Relaxed structures from a DFT study of these cases:
- (1,3-cyclohexadiene)(p-cymene)ruthenium adsorbed on amorphous Si3N4 with 4.3 NH2 and 4.3 NH per nm²
- the reaction N-H* + Ru(cymene)(chd) → N-Ru(cymene)(chd·H)* (Ru(cymene)(chd) = (1,3-cyclohexadiene)(p-cymene)ruthenium) on amorphous Si3N4 with 4.3 NH2 and 4.3 NH per nm²
- the reaction N-H* + Ru(cymene)(chd) → N-Ru(chd)(cymene·H)* (Ru(cymene)(chd) = (1,3-cyclohexadiene)(p-cymene)ruthenium) on amorphous Si3N4 with 4.3 NH2 and 4.3 NH per nm²
- the reaction Ru(cymene)(chd) → Ru(cymene)* + chd (Ru(cymene)(chd) = (1,3-cyclohexadiene)(p-cymene)ruthenium) on amorphous Si3N4 with 4.3 NH2 and 4.3 NH per nm²

They can include metastable forms and reference structures, such as a clean host or a free molecule. Learned potentials proposed many of the starting structures, and made any amorphous part.

A slab (C10H42N46RuSi31), relaxed in r2SCAN+rVV10 with the first 39 atoms held:
130
Lattice="10.7284 0 0 0.5929 10.8538 0 0 0 32.5" pbc="T T F"
H 2.188 4.547 6
H 5.754 2.33 6.18
H 10.494 4.26 6.169
H 3.997 7.335 6.398
H 6.981 8.052 6.418
H 3.483 2.948 6.589
H 6.258 10.457 6.727
H 5.228 4.858 6.786
Si 1.007 4.578 6.898
H 1.956 8.568 7.009
H 10.335 1.802 7.178
N 3.734 6.919 7.282
Si 5.192 1.868 7.478
N 3.711 2.662 7.536
N 8.811 6.255 7.483
H 2.967 10.382 7.474
N 5.474 0.144 7.553
H 8.732 0.884 7.606
H 11.187 8.916 7.608
N 0.959 6.191 7.706
Si 7.428 7.49 7.714
N 8.138 0.096 7.828
Si 4.791 5.75 7.882
Si 2.231 7.385 7.867
N 10.335 8.554 8.019
N 1.193 3.546 8.276
Si 10.277 6.88 8.401
N 3.258 10.443 8.433
Si 10.619 2.415 8.501
N 6.178 6.616 8.522
Si 6.696 0.455 8.708
N 6.376 2.136 8.84
Si 2.89 3.427 8.774
Si 9.291 9.658 8.783
Si 8.696 4.95 8.914
N 7.897 8.588 8.904
N 9.094 3.269 8.985
N 3.942 4.813 9.137
N 2.371 7.853 9.543
Si 2.254 0.797 9.613
N 0.533 1.138 9.565
Si 3.476 9.261 9.643
Si 7.491 3.033 9.843
N 9.788 5.975 9.78
N 7.278 4.75 9.9
N 3.063 2.269 10.008
N 4.982 8.645 9.992
Si 6.629 8.935 10.015
Si 6.415 6.207 10.221
N 7.112 10.536 10.344
N 9.659 10.506 10.308
Si 3.929 5.078 10.826
N 3.391 10.566 10.813
Si 10.532 0.256 10.905
Si 2.014 7.064 11.104
N 5.005 6.275 11.227
N 6.947 7.649 11.16
N 2.319 5.339 11.303
Si 10.042 5.748 11.43
N 7.77 2.453 11.461
Si 8.443 10.293 11.496
Si 3.634 2.45 11.637
N 4.649 3.774 11.608
Si 4.793 7.948 11.633
N 0.419 7.032 11.723
N 0.953 9.677 11.658
N 10.513 4.102 11.76
N 3.088 8.028 12.105
N 4.709 1.249 12.238
N 10.461 1.357 12.274
Si 9.419 2.784 12.257
N 8.985 8.823 12.34
Si 4.321 10.704 12.282
Si 1.419 4.28 12.388
Si 10.65 8.513 12.41
Si 6.425 1.74 12.53
H 5.06 4.041 12.495
N 8.752 6.036 12.51
N 2.213 2.728 12.617
Si 7.906 7.494 12.583
N 5.219 9.29 12.695
Si 2.163 9.326 12.849
N 7.272 0.281 12.861
H 6.18 9.577 12.854
Si 1.243 1.413 13.242
H 8.528 5.28 13.151
N 2.893 10.83 13.335
H 8.125 10.826 13.784
N 6.228 2.745 13.894
N 8.999 3.268 13.865
N 0.934 8.559 13.896
N 1.248 5.012 13.972
N 7.014 7.433 14.033
H 6.798 3.55 14.1
H 0.358 5.502 14.169
H 6.285 8.082 14.286
H 8.449 2.627 14.424
H 5.365 2.718 14.412
H 9.814 3.537 14.405
H 0.585 9.204 14.602
H 1.34 4.299 14.688
N 0.75 1.831 14.841
H 3.81 4.169 14.872
H 7.502 7.096 14.851
H 10.603 1.442 15.161
H 4.959 6.583 15.199
Ru 1.794 6.911 15.184
H 4.06 8.926 15.452
H 1.452 1.667 15.552
C 4.057 6.785 15.766
C 3.549 8.082 15.918
H 2.1 10.266 15.862
C 3.681 4.301 15.951
H 2.939 3.576 16.295
C 3.261 5.71 16.258
H 4.63 4.062 16.443
H 10.527 9.376 16.554
C 2.357 8.347 16.682
C 1.926 9.788 16.834
C 2.119 5.947 17.084
H 10.3 0.16 17.153
C 11.184 9.961 17.204
C 1.666 7.273 17.317
H 1.588 5.103 17.512
H 3.874 10.429 17.565
H 1.97 0.709 17.935
C 2.823 10.504 17.85
H 0.815 7.458 17.96
H 10.995 9.631 18.228
H 2.711 10.053 18.84

A slab (C10H42N46RuSi31), relaxed in r2SCAN+rVV10 with the first 39 atoms held:
130
Lattice="10.7284 0 0 0.5929 10.8538 0 0 0 32.5" pbc="T T F"
H 2.188 4.547 6
H 5.754 2.33 6.18
H 10.494 4.26 6.169
H 3.997 7.335 6.398
H 6.981 8.052 6.418
H 3.483 2.948 6.589
H 6.258 10.457 6.727
H 5.228 4.858 6.786
Si 1.007 4.578 6.898
H 1.956 8.568 7.009
H 10.335 1.802 7.178
N 3.734 6.919 7.282
Si 5.192 1.868 7.478
N 3.711 2.662 7.536
N 8.811 6.255 7.483
H 2.967 10.382 7.474
N 5.474 0.144 7.553
H 8.732 0.884 7.606
H 11.187 8.916 7.608
N 0.959 6.191 7.706
Si 7.428 7.49 7.714
N 8.138 0.096 7.828
Si 4.791 5.75 7.882
Si 2.231 7.385 7.867
N 10.335 8.554 8.019
N 1.193 3.546 8.276
Si 10.277 6.88 8.401
N 3.258 10.443 8.433
Si 10.619 2.415 8.501
N 6.178 6.616 8.522
Si 6.696 0.455 8.708
N 6.376 2.136 8.84
Si 2.89 3.427 8.774
Si 9.291 9.658 8.783
Si 8.696 4.95 8.914
N 7.897 8.588 8.904
N 9.094 3.269 8.985
N 3.942 4.813 9.137
N 2.371 7.853 9.543
Si 2.248 0.797 9.617
N 0.531 1.137 9.578
Si 3.468 9.268 9.643
Si 7.491 3.033 9.841
N 9.792 5.962 9.777
N 7.278 4.75 9.901
N 3.059 2.27 10.012
N 4.966 8.641 10.007
Si 6.62 8.929 10.013
Si 6.406 6.203 10.218
N 7.112 10.534 10.333
N 9.687 10.488 10.319
Si 3.919 5.081 10.819
N 3.375 10.562 10.818
Si 10.561 0.235 10.944
Si 1.99 7.071 11.088
N 6.944 7.635 11.142
N 5.002 6.267 11.233
N 2.299 5.337 11.252
Si 10.041 5.759 11.43
N 7.765 2.456 11.46
Si 8.438 10.305 11.482
Si 3.63 2.453 11.64
N 4.645 3.777 11.604
Si 4.76 7.935 11.644
N 0.394 7.065 11.681
N 10.515 4.126 11.814
N 0.987 9.685 11.761
N 4.688 1.242 12.245
N 3.052 7.956 12.162
N 10.467 1.378 12.283
Si 9.413 2.788 12.267
N 8.943 8.834 12.307
Si 4.273 10.699 12.299
Si 1.434 4.311 12.383
Si 10.609 8.538 12.384
Si 6.408 1.739 12.523
H 5.048 4.054 12.491
N 8.768 6.053 12.528
N 2.222 2.767 12.636
Si 7.895 7.496 12.559
N 5.188 9.285 12.697
H 6.15 9.58 12.83
N 7.276 0.297 12.852
H 8.513 5.276 13.132
Si 2.137 9.296 13.107
Si 1.24 1.456 13.254
N 2.278 0.028 13.365
H 8.071 10.793 13.772
N 6.219 2.75 13.886
N 8.978 3.265 13.879
N 1.388 5.239 13.891
N 0.653 8.535 13.949
N 7 7.436 14
H 6.79 3.557 14.076
H 0.45 5.541 14.14
H 6.204 8.015 14.202
H 8.411 2.607 14.4
H 5.348 2.744 14.389
H 9.825 3.422 14.42
Ru 2.453 7.406 14.451
H 1.754 4.747 14.703
H 4.974 5.978 14.704
N 0.743 1.944 14.837
H 7.384 7 14.822
H 10.964 8.974 14.758
H 10.711 1.415 15.243
C 4.15 6.344 15.312
H 4.91 8.449 15.356
H 1.501 1.967 15.509
H 3.843 3.443 15.461
C 4.129 7.75 15.631
H 3.33 10.316 16.017
C 3.508 5.399 16.246
C 2.967 8.249 16.292
H 0.853 10.116 16.266
C 4.031 4.008 16.386
C 1.968 7.218 16.511
H 5.112 3.985 16.56
C 2.918 9.669 16.803
C 2.406 5.859 16.87
H 0.995 7.536 16.875
C 1.512 10.152 17.136
H 3.538 3.475 17.201
H 0.946 0.332 17.49
H 1.854 5.263 17.592
H 4.835 9.491 17.823
H 1.064 9.547 17.927
C 3.808 9.782 18.047
H 3.817 10.806 18.429
H 3.44 9.127 18.84

A slab (H28N46Si31), relaxed in r2SCAN+rVV10 with the first 39 atoms held:
105
Lattice="10.7284 0 0 0.5929 10.8538 0 0 0 32.5" pbc="T T F"
H 2.188 4.547 6
H 5.754 2.33 6.18
H 10.494 4.261 6.169
H 3.997 7.335 6.398
H 6.981 8.052 6.418
H 3.483 2.948 6.589
H 6.258 10.457 6.727
H 5.228 4.859 6.786
Si 1.007 4.577 6.898
H 1.956 8.568 7.009
H 10.335 1.802 7.179
N 3.734 6.919 7.282
Si 5.192 1.868 7.478
N 3.711 2.662 7.536
N 8.811 6.255 7.483
H 2.967 10.382 7.474
N 5.474 0.144 7.553
H 8.732 0.884 7.606
H 11.187 8.916 7.608
N 0.959 6.191 7.706
Si 7.428 7.49 7.714
N 8.138 0.096 7.828
Si 4.791 5.75 7.882
Si 2.231 7.385 7.867
N 10.335 8.554 8.019
N 1.193 3.546 8.275
Si 10.277 6.88 8.401
N 3.258 10.443 8.433
Si 10.619 2.415 8.501
N 6.178 6.616 8.522
Si 6.697 0.455 8.707
N 6.376 2.136 8.839
Si 2.889 3.427 8.774
Si 9.291 9.658 8.783
Si 8.696 4.95 8.914
N 7.897 8.588 8.904
N 9.094 3.269 8.985
N 3.942 4.813 9.137
N 2.371 7.853 9.543
Si 2.255 0.796 9.614
N 0.535 1.141 9.565
Si 3.474 9.262 9.639
Si 7.493 3.032 9.844
N 9.791 5.977 9.786
N 7.276 4.749 9.9
N 3.067 2.267 10.004
N 4.975 8.639 9.99
Si 6.623 8.93 10.008
Si 6.406 6.202 10.218
N 7.102 10.532 10.34
N 9.651 10.515 10.304
Si 3.916 5.08 10.823
N 3.4 10.564 10.81
Si 10.524 0.264 10.901
Si 2.003 7.069 11.112
N 6.939 7.639 11.146
N 4.995 6.272 11.226
N 2.301 5.335 11.281
Si 10.053 5.751 11.442
N 7.774 2.46 11.465
Si 8.434 10.293 11.487
Si 3.635 2.44 11.634
N 4.631 3.777 11.615
Si 4.784 7.946 11.63
N 0.96 9.678 11.62
N 10.526 4.108 11.774
N 0.416 7.04 11.759
N 3.08 8.017 12.141
N 4.721 1.248 12.233
N 10.452 1.356 12.271
Si 9.428 2.79 12.263
N 8.968 8.816 12.312
Si 4.332 10.699 12.277
Si 1.437 4.25 12.392
Si 10.643 8.552 12.413
Si 6.432 1.739 12.529
H 5.058 4.044 12.493
N 8.755 6.037 12.517
N 2.205 2.689 12.605
Si 7.898 7.487 12.561
N 5.228 9.284 12.691
H 6.192 9.574 12.828
N 7.271 0.276 12.857
Si 2.139 9.354 12.852
H 8.516 5.27 13.138
Si 1.236 1.384 13.25
N 2.918 10.828 13.326
H 8.17 10.843 13.772
N 6.244 2.744 13.895
N 9.034 3.294 13.876
N 0.85 8.788 13.876
N 1.358 4.931 13.975
H 1.355 5.939 14.04
N 6.978 7.41 14
H 6.858 3.512 14.112
H 6.236 8.05 14.236
H 9.863 3.652 14.346
H 5.373 2.748 14.398
H 8.574 2.627 14.481
H 0.941 8.124 14.629
H 1.942 4.519 14.687
H 7.419 7.02 14.818
N 0.731 1.721 14.859
H 10.544 1.367 15.097
H 1.387 1.416 15.565

A slab (C16H50N46RuSi31), relaxed in r2SCAN+rVV10 with the first 39 atoms held:
144
Lattice="10.7284 0 0 0.5929 10.8538 0 0 0 32.5" pbc="T T F"
H 2.188 4.547 6
H 5.754 2.33 6.18
H 10.494 4.26 6.169
H 3.997 7.335 6.398
H 6.981 8.052 6.418
H 3.483 2.948 6.589
H 6.258 10.457 6.727
H 5.228 4.858 6.786
Si 1.007 4.578 6.898
H 1.956 8.568 7.009
H 10.335 1.802 7.178
N 3.734 6.919 7.282
Si 5.192 1.868 7.478
N 3.711 2.662 7.536
N 8.811 6.255 7.483
H 2.967 10.382 7.474
N 5.474 0.144 7.553
H 8.732 0.884 7.606
H 11.187 8.916 7.608
N 0.959 6.191 7.706
Si 7.428 7.49 7.714
N 8.138 0.096 7.828
Si 4.791 5.75 7.882
Si 2.231 7.385 7.867
N 10.335 8.554 8.019
N 1.193 3.546 8.275
Si 10.277 6.88 8.401
N 3.258 10.443 8.433
Si 10.619 2.415 8.501
N 6.178 6.616 8.522
Si 6.696 0.455 8.708
N 6.376 2.136 8.839
Si 2.89 3.427 8.774
Si 9.291 9.658 8.783
Si 8.696 4.95 8.914
N 7.897 8.588 8.904
N 9.094 3.269 8.985
N 3.942 4.813 9.137
N 2.371 7.853 9.543
Si 2.253 0.795 9.611
N 0.536 1.142 9.561
Si 3.475 9.265 9.641
Si 7.491 3.032 9.841
N 9.795 5.969 9.789
N 7.279 4.752 9.905
N 3.087 2.252 9.98
N 4.976 8.642 9.997
Si 6.626 8.931 10.013
Si 6.406 6.207 10.221
N 7.104 10.534 10.341
N 9.654 10.517 10.303
Si 3.927 5.081 10.823
N 3.393 10.565 10.815
Si 10.529 0.265 10.904
Si 1.998 7.082 11.117
N 6.946 7.639 11.148
N 4.996 6.28 11.234
N 2.314 5.344 11.303
Si 10.041 5.757 11.449
N 7.771 2.449 11.455
Si 8.437 10.302 11.489
Si 3.658 2.436 11.6
N 4.652 3.772 11.582
Si 4.777 7.954 11.639
N 0.957 9.672 11.619
N 10.503 4.112 11.819
N 0.408 7.042 11.757
N 4.718 1.246 12.238
N 3.073 8.02 12.154
N 10.468 1.354 12.266
Si 9.411 2.753 12.273
Si 1.431 4.223 12.336
N 8.964 8.824 12.318
Si 4.311 10.707 12.293
Si 10.637 8.555 12.416
Si 6.429 1.744 12.529
N 2.218 2.702 12.528
H 5.108 3.989 12.465
N 8.762 6.048 12.549
Si 7.894 7.498 12.573
N 5.217 9.291 12.703
H 6.181 9.587 12.83
N 7.276 0.286 12.861
Si 2.124 9.366 12.861
H 8.483 5.262 13.129
Si 1.257 1.448 13.279
N 2.892 10.841 13.34
N 6.215 2.837 13.813
H 8.15 10.826 13.777
N 8.981 3.208 13.893
N 0.841 8.784 13.881
N 1.383 4.904 13.991
N 6.974 7.425 14.007
H 6.911 3.503 14.107
H 0.582 5.525 14.08
H 2.192 5.507 14.128
H 6.235 8.06 14.259
H 8.464 2.494 14.395
H 9.857 3.296 14.411
H 5.465 2.724 14.475
H 3.422 3.601 14.546
H 4.41 5.991 14.503
H 0.945 8.103 14.618
N 0.858 2.012 14.824
H 7.357 6.938 14.803
H 3.86 1.448 15.237
H 6.146 10.696 15.314
H 0.43 1.294 15.403
C 3.454 3.546 15.638
C 4.153 5.999 15.57
H 3.133 6.387 15.659
Ru 1.34 3.661 15.908
H 7.053 0.514 15.977
C 3.794 2.119 16.105
H 4.819 6.714 16.056
C 4.297 4.63 16.163
C 6.764 10.768 16.214
H 10.915 6.217 16.291
H 9.027 4.603 16.47
H 7.092 9.758 16.474
H 2.926 1.711 16.638
C 0.309 5.266 16.814
H 4.145 10.331 16.874
C 4.968 1.952 17.02
C 5.267 4.374 17.073
C 9.738 4.648 17.302
C 5.382 0.546 17.37
H 9.327 2.51 17.372
H 5.882 5.193 17.437
C 5.601 3.034 17.505
C 1.527 5.079 17.526
H 2.306 5.826 17.602
C 4.788 10.505 17.74
C 0.689 2.811 17.752
C 9.966 3.236 17.885
H 0.894 1.768 17.989
C 1.734 3.743 17.986
H 9.284 5.307 18.055
H 5.139 9.533 18.092
H 6.053 0.61 18.235
H 6.424 2.91 18.203
H 2.705 3.448 18.371
H 3.589 0.099 18.53
H 9.668 3.205 18.941

A slab (C16H50N46RuSi31), relaxed in r2SCAN+rVV10 with the first 39 atoms held:
144
Lattice="10.7284 0 0 0.5929 10.8538 0 0 0 32.5" pbc="T T F"
H 2.188 4.547 6
H 5.754 2.33 6.18
H 10.494 4.26 6.169
H 3.997 7.335 6.398
H 6.981 8.052 6.418
H 3.483 2.948 6.589
H 6.258 10.457 6.727
H 5.228 4.858 6.786
Si 1.007 4.578 6.898
H 1.956 8.568 7.009
H 10.335 1.802 7.178
N 3.734 6.919 7.282
Si 5.192 1.868 7.478
N 3.711 2.662 7.536
N 8.811 6.255 7.483
H 2.967 10.382 7.474
N 5.474 0.144 7.553
H 8.732 0.884 7.606
H 11.187 8.916 7.608
N 0.959 6.191 7.706
Si 7.428 7.49 7.714
N 8.138 0.096 7.828
Si 4.791 5.75 7.882
Si 2.231 7.385 7.867
N 10.335 8.554 8.019
N 1.193 3.546 8.275
Si 10.277 6.88 8.401
N 3.258 10.443 8.433
Si 10.619 2.415 8.501
N 6.178 6.616 8.522
Si 6.696 0.455 8.708
N 6.376 2.136 8.839
Si 2.89 3.427 8.774
Si 9.291 9.658 8.783
Si 8.696 4.95 8.914
N 7.897 8.588 8.904
N 9.094 3.269 8.985
N 3.942 4.813 9.137
N 2.371 7.853 9.543
Si 2.263 0.795 9.615
N 0.54 1.14 9.558
Si 3.485 9.259 9.628
Si 7.496 3.028 9.839
N 9.801 5.959 9.789
N 7.274 4.74 9.893
N 3.074 2.264 10.001
N 4.98 8.624 9.992
Si 6.637 8.919 10.036
Si 6.424 6.199 10.216
N 7.095 10.533 10.343
N 9.636 10.533 10.312
Si 3.915 5.098 10.822
N 3.43 10.56 10.806
Si 10.522 0.268 10.886
Si 1.961 7.068 11.097
N 7.028 7.594 11.102
N 5.015 6.28 11.248
N 2.29 5.347 11.27
N 7.785 2.459 11.461
Si 10.04 5.747 11.455
Si 8.419 10.346 11.508
Si 3.646 2.451 11.628
N 4.629 3.793 11.601
Si 4.709 7.943 11.607
N 0.967 9.674 11.568
N 10.53 4.117 11.846
N 11.107 7.064 11.75
N 3.042 7.992 12.125
N 4.735 1.272 12.248
N 10.479 1.349 12.266
Si 9.435 2.771 12.275
Si 4.376 10.706 12.264
Si 1.469 4.275 12.414
Si 10.638 8.585 12.422
N 8.955 8.871 12.368
Si 6.443 1.779 12.548
H 5.072 4.039 12.478
N 8.728 6.033 12.52
Si 7.915 7.517 12.545
N 2.219 2.7 12.594
N 5.255 9.278 12.589
Si 2.142 9.361 12.801
N 7.377 0.392 12.903
Si 1.264 1.396 13.224
H 8.58 5.327 13.234
N 2.934 10.826 13.31
H 5.802 9.127 13.43
H 7.808 10.657 13.709
N 6.192 2.838 13.867
N 8.998 3.18 13.907
N 0.889 8.758 13.853
N 1.629 5.001 13.966
N 7.015 7.655 14.028
H 1.353 5.969 14.098
H 6.884 3.49 14.201
H 6.328 6.933 14.211
H 8.529 2.426 14.398
H 5.322 2.836 14.371
H 9.846 3.375 14.432
N 0.774 1.821 14.835
H 1.376 4.438 14.766
H 9.83 7.152 14.912
H 7.593 7.769 14.854
H 9.656 9.657 15.067
H 10.759 1.226 15.188
H 2.964 8.102 15.194
H 1.542 1.764 15.495
H 7.524 5.354 15.762
H 3.918 6.802 15.812
Ru 1.142 8.491 15.773
H 9.974 5.096 15.913
C 9.878 7.639 15.885
C 9.789 9.074 15.975
H 3.241 10.554 16.12
C 3.354 7.657 16.19
H 5.041 9.021 16.191
H 7.98 0.677 16.436
H 7.917 3.791 16.492
C 7.97 4.873 16.636
C 9.421 5.329 16.831
C 4.193 8.762 16.83
C 9.483 6.83 17.006
C 2.202 7.232 17.046
H 9.584 0.806 17.142
C 3.289 9.975 17.052
H 1.984 6.179 17.183
C 9.344 9.678 17.202
C 8.612 0.313 17.255
H 7.372 5.135 17.512
C 1.886 9.555 17.468
H 10.087 3.486 17.748
H 4.59 8.395 17.78
H 3.711 10.641 17.814
C 1.62 8.223 17.878
H 1.275 10.337 17.912
C 10.065 4.555 17.98
H 8.176 0.647 18.197
H 0.36 4.887 18.166
C 9.085 7.454 18.158
C 9.029 8.873 18.261
H 0.831 7.971 18.574
H 9.501 4.678 18.907
H 8.773 6.862 19.012
H 8.685 9.318 19.189

A slab (C16H50N46RuSi31), relaxed in r2SCAN+rVV10 with the first 39 atoms held:
144
Lattice="10.7284 0 0 0.5929 10.8538 0 0 0 32.5" pbc="T T F"
H 2.188 4.547 6
H 5.754 2.33 6.18
H 10.494 4.261 6.169
H 3.997 7.335 6.398
H 6.981 8.052 6.418
H 3.483 2.948 6.589
H 6.258 10.457 6.727
H 5.228 4.859 6.786
Si 1.007 4.577 6.898
H 1.956 8.568 7.009
H 10.335 1.802 7.179
N 3.734 6.919 7.282
Si 5.192 1.868 7.478
N 3.711 2.662 7.536
N 8.811 6.255 7.483
H 2.967 10.382 7.474
N 5.474 0.144 7.553
H 8.732 0.884 7.606
H 11.187 8.916 7.608
N 0.959 6.191 7.706
Si 7.428 7.49 7.714
N 8.138 0.096 7.828
Si 4.791 5.75 7.882
Si 2.231 7.385 7.867
N 10.335 8.554 8.019
N 1.193 3.546 8.275
Si 10.277 6.88 8.401
N 3.258 10.443 8.433
Si 10.619 2.415 8.501
N 6.178 6.616 8.522
Si 6.697 0.455 8.707
N 6.376 2.136 8.839
Si 2.889 3.427 8.774
Si 9.291 9.658 8.783
Si 8.696 4.95 8.914
N 7.897 8.588 8.904
N 9.094 3.269 8.985
N 3.942 4.813 9.137
N 2.371 7.853 9.543
Si 2.256 0.795 9.611
N 0.537 1.141 9.561
Si 3.477 9.262 9.639
Si 7.492 3.032 9.846
N 9.793 5.971 9.786
N 7.28 4.752 9.906
N 3.077 2.259 9.991
N 4.977 8.639 9.993
Si 6.627 8.932 10.013
Si 6.407 6.206 10.221
N 7.102 10.535 10.341
N 9.648 10.522 10.304
Si 3.924 5.08 10.824
N 3.401 10.564 10.81
Si 10.524 0.265 10.895
Si 1.999 7.079 11.114
N 4.997 6.276 11.231
N 6.943 7.641 11.152
N 2.311 5.342 11.298
Si 10.042 5.764 11.444
N 7.773 2.459 11.467
Si 8.431 10.307 11.493
Si 3.647 2.439 11.617
N 4.638 3.776 11.602
Si 4.785 7.949 11.636
N 0.961 9.683 11.618
N 0.406 7.054 11.742
N 10.502 4.114 11.799
N 3.078 8.018 12.146
N 4.719 1.25 12.236
N 10.456 1.362 12.261
Si 9.411 2.778 12.275
Si 1.421 4.24 12.348
N 8.966 8.83 12.315
Si 4.331 10.705 12.277
Si 10.64 8.561 12.415
Si 6.429 1.755 12.549
H 5.076 4.007 12.489
N 8.767 6.056 12.546
N 2.199 2.698 12.557
Si 7.896 7.504 12.577
N 5.22 9.289 12.696
N 7.274 0.292 12.867
Si 2.133 9.357 12.854
H 6.181 9.575 12.86
H 8.475 5.267 13.115
Si 1.244 1.399 13.221
N 2.905 10.843 13.321
H 8.131 10.825 13.786
N 6.226 2.814 13.856
N 9.019 3.24 13.89
N 0.851 8.787 13.875
N 1.312 4.941 13.968
N 6.984 7.432 14.012
H 6.857 3.563 14.086
H 0.451 5.469 14.082
H 2.062 5.602 14.146
H 6.251 8.071 14.276
H 8.444 2.63 14.456
H 5.432 2.75 14.48
H 9.779 3.609 14.465
H 3.608 4.419 14.466
H 0.944 8.118 14.625
H 7.372 6.953 14.81
N 0.774 1.762 14.867
H 3.403 1.996 14.91
H 10.505 1.678 15.021
H 4.602 6.577 15.048
H 5.117 0.192 15.128
H 1.237 1.141 15.524
C 3.619 4.084 15.505
C 3.543 2.668 15.753
H 9.812 5.299 15.826
H 3.337 10.696 15.838
Ru 1.483 3.702 15.901
C 4.407 6.392 16.11
C 5.407 0.062 16.175
H 6.364 0.567 16.331
H 3.44 6.86 16.339
C 4.359 4.927 16.405
H 6.136 9.845 16.352
C 10.378 4.649 16.503
H 5.168 6.906 16.7
H 8.702 3.304 16.769
C 4.198 2.127 16.91
C 3.615 10.707 16.895
H 1.089 6.301 17.03
C 4.323 0.631 17.103
C 0.808 5.254 17.121
H 3.749 9.664 17.197
C 9.506 3.749 17.368
H 2.202 0.271 17.482
C 4.93 4.374 17.517
H 10.166 1.682 17.554
C 4.842 2.979 17.772
C 1.117 2.974 17.868
C 1.581 4.33 17.887
C 10.37 2.655 18.019
H 4.656 0.475 18.135
H 8.999 4.343 18.138
H 5.472 5.006 18.214
H 1.791 2.249 18.321
H 2.524 4.619 18.334
H 5.346 2.57 18.642
H 10.109 2.533 19.078
